Relaxed crystal structures

MnRu2Se5 (C2/m), relaxed in r2SCAN+rVV10:
{"group": "C2/m", "cell": {"a": 29.94, "b": 3.536, "c": 6.049, "beta": 93.34}, "sites": [["Mn", "2a", 0, 0, 0], ["Mn", "2d", 0, 0.5, 0.5], ["Ru", "4i", 0.1937, 0, 0.347], ["Ru", "4i", 0.2981, 0, 0.0491], ["Se", "4i", 0.0474, 0, 0.3484], ["Se", "4i", 0.1488, 0, 0.022], ["Se", "4i", 0.2449, 0, 0.7262], ["Se", "4i", 0.3424, 0, 0.4483], ["Se", "4i", 0.4529, 0, 0.1519]]}

MnRu2Se5 (Pca21), relaxed in r2SCAN+rVV10:
{"group": "Pca2_1", "cell": {"a": 5.992, "b": 16.617, "c": 5.998}, "sites": [["Ru", "4a", 0.4997, 0.0896, 0], ["Se", "4a", 0.3795, 0.0463, 0.3795], ["Se", "4a", 0.6198, 0.1316, 0.6197], ["Ru", "4a", -0.006, 0.2656, 0.0089], ["Se", "4a", 0.3769, 0.2262, 0.1257], ["Se", "4a", 0.6196, 0.3071, 0.8802], ["Se", "4a", 0.4306, 0.4149, 0.4091], ["Mn", "4a", 0.4651, 0.4452, 0]]}

MnRu2Se5 (Cmc21), relaxed in r2SCAN+rVV10:
{"group": "Cmc2_1", "cell": {"a": 79.885, "b": 6.003, "c": 6.002}, "sites": [["Mn", "4a", 0, 0.5023, 0.64], ["Se", "4a", 0, 0.1562, 0.3902], ["Mn", "8b", 0.0265, 0.005, 0.6364], ["Se", "8b", 0.0246, 0.6611, 0.3898], ["Mn", "8b", 0.0485, 0.5102, 0.6319], ["Se", "8b", 0.052, 0.1596, 0.393], ["Ru", "8b", 0.0835, 0.7492, 0.0068], ["Se", "8b", 0.0747, 0.3716, 0.88], ["Se", "8b", 0.0917, 0.1249, 0.129], ["Ru", "8b", 0.1199, 0.2498, 0.0017], ["Se", "8b", 0.1112, 0.37, 0.621], ["Se", "8b", 0.1289, 0.1294, 0.3812], ["Ru", "8b", 0.1572, 0.7501, 0.0012], ["Se", "8b", 0.1483, 0.3702, 0.8811], ["Se", "8b", 0.166, 0.1297, 0.1213], ["Ru", "8b", 0.1943, 0.25, 0.0012], ["Se", "8b", 0.1854, 0.3704, 0.6214], ["Se", "8b", 0.2032, 0.1297, 0.3811], ["Ru", "8b", 0.2314, 0.75, 0.0012], ["Se", "8b", 0.2226, 0.3703, 0.8811], ["Se", "8b", 0.2403, 0.1297, 0.1213]]}

MnRu2Se5 (Cmc21), relaxed in r2SCAN+rVV10:
{"group": "Cmc2_1", "cell": {"a": 83.952, "b": 5.971, "c": 5.974}, "sites": [["Mn", "4a", 0, 0.1685, 0], ["Se", "4a", 0, 0.2426, 0.4127], ["Mn", "8b", 0.0303, 0.3121, 0.4776], ["Se", "8b", 0.0286, 0.2695, 0.9009], ["Mn", "8b", 0.0569, 0.1929, 0.9952], ["Se", "8b", 0.06, 0.2112, 0.4094], ["Ru", "8b", 0.0911, 0.7427, -0.002], ["Se", "8b", 0.0832, 0.3677, 0.87], ["Se", "8b", 0.099, 0.1262, 0.1148], ["Ru", "8b", 0.1261, 0.2494, -0.0122], ["Se", "8b", 0.1177, 0.3694, 0.6073], ["Se", "8b", 0.1346, 0.1295, 0.3671], ["Ru", "8b", 0.1615, 0.75, -0.0123], ["Se", "8b", 0.153, 0.37, 0.8676], ["Se", "8b", 0.17, 0.13, 0.1076], ["Ru", "8b", 0.1969, 0.25, -0.0123], ["Se", "8b", 0.1884, 0.3701, 0.6077], ["Se", "8b", 0.2054, 0.13, 0.3677], ["Ru", "8b", 0.2323, 0.75, -0.0123], ["Se", "8b", 0.2238, 0.37, 0.8677], ["Se", "8b", 0.2408, 0.13, 0.1076]]}

MnRu2Se5 (P21), relaxed in r2SCAN+rVV10:
{"group": "P2_1", "cell": {"a": 5.962, "b": 5.966, "c": 42.619, "beta": 94.47}, "sites": [["Ru", "2a", 0.5195, 0, 0.035], ["Ru", "2a", 0.0195, 0.5, 0.035], ["Se", "2a", 0.3902, 0.38, 0.0182], ["Se", "2a", 0.1301, 0.88, 0.0182], ["Se", "2a", 0.6488, 0.6199, 0.0517], ["Se", "2a", 0.9089, 0.1199, 0.0517], ["Ru", "2a", 0.0584, 0, 0.105], ["Ru", "2a", 0.5585, 0.5, 0.105], ["Se", "2a", 0.4292, 0.1199, 0.0882], ["Se", "2a", 0.1691, 0.6199, 0.0882], ["Se", "2a", 0.6878, 0.8799, 0.1217], ["Se", "2a", 0.9478, 0.3799, 0.1217], ["Ru", "2a", 0.5974, -0.0001, 0.1749], ["Ru", "2a", 0.0975, 0.5, 0.1749], ["Se", "2a", 0.4681, 0.38, 0.1582], ["Se", "2a", 0.2081, 0.8801, 0.1582], ["Se", "2a", 0.7266, 0.6199, 0.1917], ["Se", "2a", 0.987, 0.1199, 0.1918], ["Ru", "2a", 0.1369, 0, 0.245], ["Ru", "2a", 0.6362, 0.4999, 0.2451], ["Se", "2a", 0.5069, 0.1201, 0.2281], ["Se", "2a", 0.2473, 0.6205, 0.228], ["Se", "2a", 0.7654, 0.8798, 0.2616], ["Se", "2a", 0.0257, 0.3809, 0.2615], ["Ru", "2a", 0.6794, -0.0075, 0.314], ["Ru", "2a", 0.1694, 0.4951, 0.3138], ["Se", "2a", 0.5414, 0.3748, 0.2983], ["Se", "2a", 0.2895, 0.8737, 0.2985], ["Se", "2a", 0.8003, 0.617, 0.331], ["Se", "2a", 0.0649, 0.1212, 0.3295], ["Se", "2a", 0.63, 0.109, 0.372], ["Se", "2a", 0.2625, 0.5772, 0.3737], ["Mn", "2a", 0.9936, 0.8958, 0.3789], ["Mn", "2a", 0.924, 0.3865, 0.3935], ["Mn", "2a", 0.4741, 0.8462, 0.4091], ["Se", "2a", 0.7406, 0.5809, 0.4378], ["Se", "2a", 0.1799, 0.0921, 0.4324], ["Mn", "2a", 0.4742, 0.3275, 0.4643], ["Mn", "2a", 0.9916, 0.842, 0.4707], ["Se", "2a", 0.7311, 0.0835, 0.5]]}

MnRu2Se5 (Cmc21), relaxed in r2SCAN+rVV10:
{"group": "Cmc2_1", "cell": {"a": 3.741, "b": 131.546, "c": 6.008}, "sites": [["Mn", "4a", 0, 0, 0.123], ["Se", "4a", 0, 0.5086, 0.8728], ["Se", "4a", 0, 0.0169, 0.3728], ["Mn", "4a", 0, 0.5255, 0.1241], ["Mn", "4a", 0, 0.5255, 0.6229], ["Se", "4a", 0, 0.0341, 0.8717], ["Se", "4a", 0, 0.5422, 0.3746], ["Mn", "4a", 0, 0.0506, 0.12], ["Mn", "4a", 0, 0.0512, 0.6226], ["Se", "4a", 0, 0.5601, 0.8797], ["Ru", "4a", 0, 0.0743, -0.0016], ["Se", "4a", 0, 0.0667, 0.3731], ["Se", "4a", 0, 0.0816, 0.6255], ["Ru", "4a", 0, 0.5923, 0.4912], ["Se", "4a", 0, 0.5844, 0.117], ["Se", "4a", 0, 0.6001, 0.8639], ["Ru", "4a", 0, 0.1109, -0.0097], ["Se", "4a", 0, 0.1032, 0.3631], ["Se", "4a", 0, 0.1186, 0.6165], ["Ru", "4a", 0, 0.6295, 0.49], ["Se", "4a", 0, 0.6217, 0.1167], ["Se", "4a", 0, 0.6372, 0.8634], ["Ru", "4a", 0, 0.148, -0.01], ["Se", "4a", 0, 0.1403, 0.3634], ["Se", "4a", 0, 0.1557, 0.6166], ["Ru", "4a", 0, 0.6665, 0.49], ["Se", "4a", 0, 0.6588, 0.1166], ["Se", "4a", 0, 0.6743, 0.8634], ["Ru", "4a", 0, 0.1851, -0.01], ["Se", "4a", 0, 0.1774, 0.3634], ["Se", "4a", 0, 0.1928, 0.6165], ["Ru", "4a", 0, 0.7036, 0.49], ["Se", "4a", 0, 0.6959, 0.1165], ["Se", "4a", 0, 0.7114, 0.8634], ["Ru", "4a", 0, 0.2222, -0.01], ["Se", "4a", 0, 0.2145, 0.3634], ["Se", "4a", 0, 0.2299, 0.6165], ["Ru", "4a", 0, 0.7407, 0.49], ["Se", "4a", 0, 0.733, 0.1165], ["Se", "4a", 0, 0.7485, 0.8634]]}

MnRu2Se5 (Pmn21), relaxed in r2SCAN+rVV10:
{"group": "Pmn2_1", "cell": {"a": 3.751, "b": 79.66, "c": 4.956}, "sites": [["Ru", "2a", 0, 0.6459, 0], ["Ru", "2a", 0, 0.72, -0.0058], ["Ru", "2a", 0, 0.7946, -0.0055], ["Ru", "2a", 0, 0.8693, -0.0055], ["Ru", "2a", 0, 0.944, -0.0055], ["Ru", "2a", 0, 0.0187, -0.0055], ["Ru", "2a", 0, 0.0933, -0.0055], ["Ru", "2a", 0, 0.168, -0.0055], ["Ru", "2a", 0, 0.2427, -0.0056], ["Ru", "2a", 0, 0.3175, -0.0067], ["Se", "2a", 0, 0.6733, 0.2035], ["Se", "2a", 0, 0.7479, 0.2037], ["Se", "2a", 0, 0.8226, 0.2037], ["Se", "2a", 0, 0.8973, 0.2037], ["Se", "2a", 0, 0.9719, 0.2037], ["Se", "2a", 0, 0.0466, 0.2037], ["Se", "2a", 0, 0.1213, 0.2037], ["Se", "2a", 0, 0.196, 0.2037], ["Se", "2a", 0, 0.2707, 0.2036], ["Se", "2a", 0, 0.3454, 0.2071], ["Se", "2a", 0, 0.692, 0.7846], ["Se", "2a", 0, 0.7667, 0.7852], ["Se", "2a", 0, 0.8414, 0.7852], ["Se", "2a", 0, 0.916, 0.7853], ["Se", "2a", 0, 0.9907, 0.7853], ["Se", "2a", 0, 0.0654, 0.7853], ["Se", "2a", 0, 0.1401, 0.7853], ["Se", "2a", 0, 0.2147, 0.7852], ["Se", "2a", 0, 0.2895, 0.785], ["Se", "2a", 0, 0.3638, 0.7922], ["Se", "2a", 0, 0.6158, 0.8075], ["Mn", "2a", 0, 0.6092, 0.3069], ["Se", "2a", 0, 0.5656, 0.8232], ["Mn", "2a", 0, 0.5588, 0.3231], ["Se", "2a", 0, 0.5149, 0.8236], ["Mn", "2a", 0, 0.5082, 0.3236], ["Se", "2a", 0, 0.4643, 0.8235], ["Mn", "2a", 0, 0.4575, 0.3235], ["Se", "2a", 0, 0.4137, 0.8243], ["Mn", "2a", 0, 0.4065, 0.3248]]}

MnRu2Se5 (R3m), relaxed in r2SCAN+rVV10:
{"group": "R3m", "cell": {"a": 3.842, "c": 39.787}, "sites": [["Se", "3a", 0, 0, 0], ["Ru", "3a", 0, 0, 0.3664], ["Se", "3a", 0, 0, 0.7248], ["Se", "3a", 0, 0, 0.7891], ["Ru", "3a", 0, 0, 0.1534], ["Se", "3a", 0, 0, 0.5127], ["Se", "3a", 0, 0, 0.5782], ["Mn", "3a", 0, 0, 0.9385]]}

MnRu2Se5 (Cmc21), relaxed in r2SCAN+rVV10:
{"group": "Cmc2_1", "cell": {"a": 16.172, "b": 6.006, "c": 6.083}, "sites": [["Mn", "4a", 0, 0.5194, 0.64], ["Se", "4a", 0, 0.163, 0.4082], ["Ru", "8b", 0.1611, 0.7459, 0.0326], ["Se", "8b", 0.1201, 0.369, 0.9015], ["Se", "8b", 0.2013, 0.1239, 0.1532]]}

MnRu2Se5 (P21), relaxed in r2SCAN+rVV10:
{"group": "P2_1", "cell": {"a": 5.961, "b": 5.966, "c": 43.082, "beta": 93.7}, "sites": [["Ru", "2a", 0.5161, 0.0088, 0.0346], ["Ru", "2a", 0.0161, 0.5088, 0.0346], ["Se", "2a", 0.3885, 0.3888, 0.018], ["Se", "2a", 0.1283, 0.8888, 0.018], ["Se", "2a", 0.6437, 0.6287, 0.0511], ["Se", "2a", 0.9039, 0.1287, 0.0511], ["Ru", "2a", 0.0483, 0.0088, 0.1037], ["Ru", "2a", 0.5483, 0.5088, 0.1037], ["Se", "2a", 0.4207, 0.1287, 0.0872], ["Se", "2a", 0.1605, 0.6287, 0.0872], ["Se", "2a", 0.676, 0.8887, 0.1203], ["Se", "2a", 0.936, 0.3887, 0.1203], ["Ru", "2a", 0.5804, 0.0088, 0.1729], ["Ru", "2a", 0.0805, 0.5088, 0.1729], ["Se", "2a", 0.4528, 0.3889, 0.1563], ["Se", "2a", 0.1927, 0.8889, 0.1563], ["Se", "2a", 0.7081, 0.6288, 0.1895], ["Se", "2a", 0.9684, 0.1288, 0.1895], ["Ru", "2a", 0.1134, 0.0089, 0.2422], ["Ru", "2a", 0.6124, 0.5087, 0.2421], ["Se", "2a", 0.4847, 0.1293, 0.2254], ["Se", "2a", 0.2255, 0.6295, 0.2254], ["Se", "2a", 0.7395, 0.8893, 0.2585], ["Se", "2a", 0.0008, 0.3898, 0.2584], ["Ru", "2a", 0.6483, 0, 0.3106], ["Ru", "2a", 0.1384, 0.5021, 0.3101], ["Se", "2a", 0.5134, 0.3827, 0.2951], ["Se", "2a", 0.2614, 0.8824, 0.2951], ["Se", "2a", 0.7677, 0.6269, 0.3261], ["Se", "2a", 0.0311, 0.1279, 0.3256], ["Se", "2a", 0.6222, 0.0884, 0.3693], ["Se", "2a", 0.2144, 0.5944, 0.3705], ["Mn", "2a", 0.2282, 0.187, 0.3787], ["Mn", "2a", 0.8139, 0.4637, 0.3815], ["Mn", "2a", 0.4704, 0.8184, 0.4073], ["Se", "2a", 0.7298, 0.5613, 0.4364], ["Se", "2a", 0.2081, 0.0749, 0.4345], ["Mn", "2a", 0.4785, 0.3153, 0.4671], ["Mn", "2a", 0.9848, 0.8227, 0.4678], ["Se", "2a", 0.748, 0.0723, 0.5001]]}

MnRu2Se5 (Cmc21), relaxed in r2SCAN:
{"group": "Cmc2_1", "cell": {"a": 80.288, "b": 6.026, "c": 6.023}, "sites": [["Mn", "4a", 0, 0.5028, 0.64], ["Se", "4a", 0, 0.1574, 0.3905], ["Mn", "8b", 0.0266, 0.0066, 0.6348], ["Se", "8b", 0.0247, 0.6621, 0.39], ["Mn", "8b", 0.0486, 0.5107, 0.631], ["Se", "8b", 0.0521, 0.1618, 0.393], ["Ru", "8b", 0.0839, 0.7488, 0.005], ["Se", "8b", 0.0751, 0.3722, 0.878], ["Se", "8b", 0.092, 0.1252, 0.1265], ["Ru", "8b", 0.1201, 0.2498, -0.0006], ["Se", "8b", 0.1114, 0.3697, 0.6184], ["Se", "8b", 0.1291, 0.1296, 0.379], ["Ru", "8b", 0.1573, 0.7501, -0.0012], ["Se", "8b", 0.1485, 0.37, 0.8789], ["Se", "8b", 0.1662, 0.1299, 0.1186], ["Ru", "8b", 0.1944, 0.25, -0.0012], ["Se", "8b", 0.1856, 0.3701, 0.6187], ["Se", "8b", 0.2032, 0.1299, 0.379], ["Ru", "8b", 0.2315, 0.75, -0.0012], ["Se", "8b", 0.2226, 0.3701, 0.879], ["Se", "8b", 0.2403, 0.1299, 0.1186]]}

MnRu2Se5 (P21), relaxed in r2SCAN:
{"group": "P2_1", "cell": {"a": 5.983, "b": 5.988, "c": 43.291, "beta": 93.65}, "sites": [["Ru", "2a", 0.5159, 0.0088, 0.0345], ["Ru", "2a", 0.0159, 0.5088, 0.0345], ["Se", "2a", 0.3885, 0.3891, 0.018], ["Se", "2a", 0.1281, 0.8891, 0.018], ["Se", "2a", 0.6432, 0.6286, 0.051], ["Se", "2a", 0.9037, 0.1286, 0.051], ["Ru", "2a", 0.0476, 0.0089, 0.1036], ["Ru", "2a", 0.5477, 0.5089, 0.1036], ["Se", "2a", 0.4203, 0.1286, 0.0871], ["Se", "2a", 0.1598, 0.6286, 0.0871], ["Se", "2a", 0.6751, 0.889, 0.1201], ["Se", "2a", 0.9354, 0.389, 0.1201], ["Ru", "2a", 0.5793, 0.0088, 0.1726], ["Ru", "2a", 0.0795, 0.5089, 0.1726], ["Se", "2a", 0.452, 0.3891, 0.1561], ["Se", "2a", 0.1916, 0.8891, 0.1561], ["Se", "2a", 0.7067, 0.6287, 0.1892], ["Se", "2a", 0.9674, 0.1287, 0.1892], ["Ru", "2a", 0.1119, 0.009, 0.2418], ["Ru", "2a", 0.6108, 0.5088, 0.2417], ["Se", "2a", 0.4834, 0.1292, 0.2251], ["Se", "2a", 0.2239, 0.6294, 0.225], ["Se", "2a", 0.7377, 0.8895, 0.2581], ["Se", "2a", -0.0007, 0.39, 0.2579], ["Ru", "2a", 0.6465, -0.0002, 0.3101], ["Ru", "2a", 0.136, 0.5018, 0.3095], ["Se", "2a", 0.5116, 0.3829, 0.2946], ["Se", "2a", 0.2593, 0.8826, 0.2947], ["Se", "2a", 0.7658, 0.6268, 0.3254], ["Se", "2a", 0.0289, 0.1282, 0.325], ["Se", "2a", 0.6187, 0.0877, 0.3686], ["Se", "2a", 0.2102, 0.5915, 0.37], ["Mn", "2a", 0.2254, 0.1851, 0.3784], ["Mn", "2a", 0.8094, 0.4633, 0.381], ["Mn", "2a", 0.4674, 0.8164, 0.4064], ["Se", "2a", 0.7275, 0.563, 0.4358], ["Se", "2a", 0.2114, 0.0732, 0.4343], ["Mn", "2a", 0.48, 0.3153, 0.4671], ["Mn", "2a", 0.985, 0.8217, 0.4675], ["Se", "2a", 0.749, 0.0711, 0.5001]]}

MnRu2Se5 (Pca21), relaxed in r2SCAN+rVV10:
{"group": "Pca2_1", "cell": {"a": 6.004, "b": 31.993, "c": 6.002}, "sites": [["Mn", "4a", 0.241, 0.0872, 0], ["Mn", "4a", 0.2451, 0.9619, 0.0064], ["Ru", "4a", 0, 0.2679, 0.8694], ["Ru", "4a", 0, 0.4536, 0.8691], ["Ru", "4a", 0.0001, 0.639, 0.869], ["Ru", "4a", -0.0013, 0.8228, 0.8748], ["Se", "4a", 0.0877, 0.0278, 0.7582], ["Se", "4a", 0.0887, 0.9009, 0.7604], ["Se", "4a", 0.1201, 0.2462, 0.489], ["Se", "4a", 0.1202, 0.3387, 0.749], ["Se", "4a", 0.1203, 0.4315, 0.4892], ["Se", "4a", 0.1202, 0.5243, 0.7491], ["Se", "4a", 0.1202, 0.617, 0.4891], ["Se", "4a", 0.1205, 0.7096, 0.749], ["Se", "4a", 0.1215, 0.1548, 0.7481], ["Se", "4a", 0.1245, 0.8025, 0.4962]]}
